Relaxed structures: LaOBr on antimonene

In the stack, the two sheets are strained by up to about 3% to share a cell.

The stack (Br26La26O26Sb30), relaxed in r2SCAN+rVV10:
108
Lattice="14.6334 0 0 -0.2832 14.6307 0 0 0 25.077" pbc="T T F"
Sb 3.619 13.658 6.939
Sb 14.626 0.018 6.998
Sb 10.742 0.989 6.985
Sb 6.788 1.956 6.984
Sb 2.873 2.94 7.038
Sb 13.606 3.912 7.031
Sb 9.654 4.873 7.021
Sb 1.824 6.828 7.038
Sb 12.506 7.789 7.001
Sb 8.589 8.785 7.027
Sb 4.688 9.753 6.998
Sb 0.734 10.719 6.951
Sb 11.457 11.718 6.991
Sb 7.574 12.685 6.964
Sb 5.734 5.86 7.056
Sb 8.477 0.323 8.598
Sb 4.543 1.255 8.619
Sb 11.341 3.245 8.646
Sb 2.413 9.137 8.625
Sb 13.123 10.071 8.611
Sb 9.212 11.064 8.644
Sb 5.302 12.054 8.585
Sb 1.377 12.975 8.588
Sb 12.098 13.972 8.639
Sb 0.624 2.258 8.671
Sb 7.405 4.195 8.66
Sb 3.483 5.198 8.694
Sb 14.187 6.193 8.662
Sb 10.257 7.145 8.656
Sb 6.34 8.141 8.678
Br 13.225 1.295 12.347
Br 7.597 0.163 12.384
Br 4.202 2.443 12.375
Br 9.794 3.553 12.358
Br 0.788 4.663 12.351
Br 6.387 5.801 12.354
Br 12.018 6.928 12.354
Br 2.98 8.026 12.372
Br 8.582 9.166 12.351
Br 14.218 10.312 12.377
Br 5.151 11.402 12.397
Br 10.76 12.543 12.351
Br 1.752 13.697 12.39
La 10.428 0.733 13.982
La 1.402 1.862 13.981
La 7.006 2.988 13.983
La 12.618 4.108 13.978
La 3.588 5.235 13.979
La 9.194 6.361 13.977
La 0.171 7.483 13.981
La 5.775 8.605 13.984
La 11.382 9.736 13.98
La 2.357 10.861 13.993
La 7.962 11.983 13.986
La 13.567 13.115 13.984
La 4.54 14.24 13.994
O 0.306 0.174 15.217
O 3.112 0.738 15.212
O 5.916 1.298 15.223
O 8.72 1.86 15.205
O 11.521 2.421 15.212
O 14.324 2.984 15.204
O 2.493 3.548 15.218
O 5.299 4.112 15.21
O 8.102 4.674 15.215
O 10.906 5.236 15.2
O 13.709 5.796 15.213
O 1.877 6.358 15.207
O 4.682 6.92 15.221
O 7.487 7.483 15.205
O 10.29 8.048 15.211
O 13.091 8.61 15.203
O 1.261 9.172 15.221
O 4.064 9.731 15.215
O 6.873 10.294 15.22
O 9.673 10.86 15.206
O 12.474 11.425 15.215
O 0.643 11.99 15.211
O 3.449 12.55 15.226
O 6.253 13.11 15.214
O 9.055 13.675 15.215
O 11.855 14.238 15.204
La 7.627 0.171 16.442
La 13.231 1.296 16.442
La 4.204 2.424 16.444
La 9.812 3.549 16.438
La 0.786 4.672 16.441
La 6.392 5.797 16.443
La 11.999 6.922 16.437
La 2.97 8.045 16.445
La 8.58 9.17 16.442
La 14.184 10.298 16.441
La 5.161 11.421 16.445
La 10.764 12.549 16.441
La 1.736 13.678 16.443
Br 10.431 0.733 18.062
Br 1.4 1.859 18.066
Br 7.01 2.984 18.064
Br 12.614 4.11 18.064
Br 3.588 5.234 18.067
Br 9.197 6.359 18.062
Br 0.165 7.484 18.063
Br 5.776 8.609 18.067
Br 11.382 9.736 18.063
Br 2.352 10.863 18.065
Br 7.964 11.986 18.063
Br 13.566 13.113 18.064
Br 4.544 14.238 18.065
